Relaxed structures from a DFT study of the aqueous cleavage of the Si-Cl bond of Si(OSiH3)2(OH)-Cl (a cluster model of SiO2 with leftover Cl) by HF; 3 further explicit waters

They can include metastable forms and fragments. Learned potentials proposed many of the starting structures.

The reactants' complex (1 Cl, 1 F, 14 H, 6 O and 3 Si atoms, singlet), relaxed in B3LYP-D4 in a continuum of water:
25
pbc="F F F"
O 0.264 0.206 -1.868
Si -0.239 -1.158 -1.152
O -1.841 -1.098 -1.01
Si -3.181 -0.897 -0.063
O 0.462 -1.383 0.278
Si 1.608 -1.954 1.32
Cl 0.216 -2.782 -2.358
F 2.009 1.473 1.426
O -0.374 1.727 1.601
O -1.306 2.283 -0.846
O 2.633 1.087 -1.197
H 1.202 0.526 -1.673
H -4.098 0.036 -0.753
H -2.777 -0.344 1.252
H -3.835 -2.213 0.12
H 1.311 -1.411 2.663
H 1.535 -3.434 1.345
H 2.953 -1.53 0.87
H 0.983 1.564 1.5
H -0.752 1.955 0.704
H -0.794 0.891 1.861
H -1.048 3.167 -1.148
H -0.76 1.657 -1.371
H 2.507 1.225 -0.232
H 3.323 0.409 -1.27

The products' complex (1 Cl, 1 F, 14 H, 6 O and 3 Si atoms, singlet), relaxed in B3LYP-D4 in a continuum of water:
25
pbc="F F F"
O -0.94 -0.785 -1.463
Si -0.275 0.693 -1.46
O 1.318 0.601 -1.516
Si 2.872 0.13 -1.224
O -0.762 1.576 -0.19
Si -2.034 2.525 0.335
Cl -3.063 -1.149 0.656
F -0.747 1.467 -2.787
O 0.729 -2.679 -0.237
O -0.389 -1.73 1.855
O 0.657 0.585 2.149
H -1.712 -0.942 -0.846
H 3.767 1.208 -1.699
H 3.053 -0.079 0.231
H 3.146 -1.123 -1.962
H -3.235 2.237 -0.478
H -1.637 3.942 0.171
H -2.259 2.22 1.762
H -1.33 -1.542 1.522
H 0.565 -3.62 -0.408
H 0.181 -2.188 -0.887
H 0.098 -2.177 1.062
H 0.059 -0.812 2.003
H 0.316 1.075 1.376
H 1.622 0.566 2.035

An intermediate (1 Cl, 1 F, 14 H, 6 O and 3 Si atoms, singlet), relaxed in B3LYP-D4 in a continuum of water:
25
pbc="F F F"
O 1.733 0.84 0.541
Si 0.677 -0.417 0.876
O 1.19 -1.899 1.344
Si 1.602 -3.323 0.615
O -0.947 -0.094 0.859
Si -2.242 -0.829 0.125
Cl 0.752 0.282 3.137
F 0.69 -0.842 -0.793
O 0.02 0.917 -2.805
O -1.4 2.735 0.539
O 0.623 2.647 -1.037
H 2.03 1.305 1.341
H 1.967 -4.267 1.696
H 2.762 -3.133 -0.288
H 0.459 -3.872 -0.153
H -2.051 -2.298 0.119
H -3.444 -0.473 0.91
H -2.395 -0.338 -1.265
H -1.305 1.831 0.903
H -0.932 0.859 -2.991
H 0.213 0.153 -2.221
H 0.325 2.046 -1.825
H -1.304 3.332 1.298
H -0.209 2.807 -0.454
H 1.186 2.03 -0.471
